Relaxed crystal structures

InSb2Te (P4/mmm), relaxed in r2SCAN+rVV10:
{"group": "P4/mmm", "cell": {"a": 4.377, "c": 6.096}, "sites": [["In", "1a", 0, 0, 0], ["Sb", "1b", 0, 0, 0.5], ["Sb", "1d", 0.5, 0.5, 0.5], ["Te", "1c", 0.5, 0.5, 0]]}

InSb2Te (P-3m1), relaxed in r2SCAN+rVV10:
{"group": "P-3m1", "cell": {"a": 4.271, "c": 17.237}, "sites": [["In", "2c", 0, 0, 0.0806], ["Te", "2d", "1/3", "2/3", 0.1626], ["Sb", "2c", 0, 0, 0.3427], ["Sb", "2d", "1/3", "2/3", 0.5686]]}

InSb2Te (P-3m1), relaxed in LDA:
{"group": "P-3m1", "cell": {"a": 4.232, "c": 16.351}, "sites": [["In", "2c", 0, 0, 0.084], ["Te", "2d", "1/3", "2/3", 0.1707], ["Sb", "2c", 0, 0, 0.3383], ["Sb", "2d", "1/3", "2/3", 0.5681]]}

InSb2Te (P4/mmm), relaxed in LDA:
{"group": "P4/mmm", "cell": {"a": 4.311, "c": 6.058}, "sites": [["In", "1a", 0, 0, 0], ["Sb", "1b", 0, 0, 0.5], ["Sb", "1d", 0.5, 0.5, 0.5], ["Te", "1c", 0.5, 0.5, 0]]}

Sb2AsTe (R-3m), relaxed in r2SCAN+rVV10:
{"group": "R-3m", "cell": {"a": 4.245, "c": 21.021}, "sites": [["Sb", "6c", 0, 0, 0.2587], ["As", "3a", 0, 0, 0], ["Te", "3b", 0, 0, 0.5]]}

Sb2AsTe (P-3m1), relaxed in r2SCAN+rVV10:
{"group": "P-3m1", "cell": {"a": 4.16, "c": 46.43}, "sites": [["Sb", "2d", "1/3", "2/3", 0.017], ["As", "2c", 0, 0, 0.0656], ["Sb", "2d", "1/3", "2/3", 0.9054], ["As", "2d", "1/3", "2/3", 0.1417], ["Sb", "2c", 0, 0, 0.1706], ["As", "2d", "1/3", "2/3", 0.7824], ["Sb", "2d", "1/3", "2/3", 0.2467], ["Te", "2c", 0, 0, 0.3037], ["Sb", "2d", "1/3", "2/3", 0.6583], ["Te", "2d", "1/3", "2/3", 0.3853], ["Sb", "2c", 0, 0, 0.4292], ["Te", "2d", "1/3", "2/3", 0.5333]]}

In3Sb2Te (Immm), relaxed in r2SCAN+rVV10:
{"group": "Immm", "cell": {"a": 4.289, "b": 6.092, "c": 12.957}, "sites": [["In", "2a", 0, 0, 0], ["In", "4i", 0, 0, 0.3281], ["Sb", "4j", 0.5, 0, 0.1626], ["Te", "2d", 0.5, 0, 0.5]]}
